Crystal record: NaSr2SiCl (P4mm)

This crystal was derived from NaSr2SiI (P4mm; itself a randomly generated crystal) by replacing I by Cl.

We optimised the atoms and lattice with plane-wave r2SCAN in VASP, keeping the symmetry. We then ran LDA (Quantum ESPRESSO) on the result. For comparison we relaxed it with PBEsol (GPAW) and the machine-learned potential PET-MAD-S 1.6.

Computing times, on virtual CPUs of a shared Intel Xeon server
Method | k-points | One run
r2SCAN (VASP) | 7×7×7 | not given
r2SCAN (GPAW) | 7×7×7 | 2.8 min on 2 CPUs
PBEsol (GPAW) | 7×7×7 | 71 s on 2 CPUs
LDA (Quantum ESPRESSO) | 7×7×7 | not given
r2SCAN+D3(BJ) (GPAW) | 7×7×7 | 2.9 min on 2 CPUs
HSEsol (VASP) | 4×4×4 | not given
PET-MAD-S 1.6 | n/a | under 1 s on 1 CPU
One run is the wall time to compute the 5-atom cell from scratch, at fixed geometry with those k-points, plus any analysis of its bands, orbitals and charges, which differs between methods.

An atom moved by 1.5 Å as the cell relaxed, so its bonds may not be those that it was built with. The density of states is a broadened average over interpolated bands, and can be 20% or more from the value at the Fermi level itself.

The crystal is tetragonal (P4mm). Its primitive cell in extended XYZ format, in Å:
5
Lattice="6.1493 0 0 0 0 -6.1493 0 5.7425 0" pbc="T T T"
Na 3.075 1.822 -3.075
Si 3.075 4.706 -3.075
Sr 0 4.65 -3.075
Sr 3.075 4.65 0
Cl 0 4.574 0

At 0 K, PBEsol finds no imaginary vibration at the zone centre.

Property | r2SCAN | PBEsol | PET-MAD-S 1.6 | LDA
Formation energy (eV/atom) | −0.861 | −0.735 | −0.878 | n/a
Volume per atom (Å³) | 43.43 | 41.96 | 42.26 | n/a
Bulk modulus (GPa) | n/a | n/a | 18 | n/a
Density of states at E_F (states/eV per atom) | 0.23 | 0.30 | n/a | 0.30
Highest phonon at Γ (cm⁻¹) | n/a | 260 | 259 | n/a

It has no band gap in r2SCAN.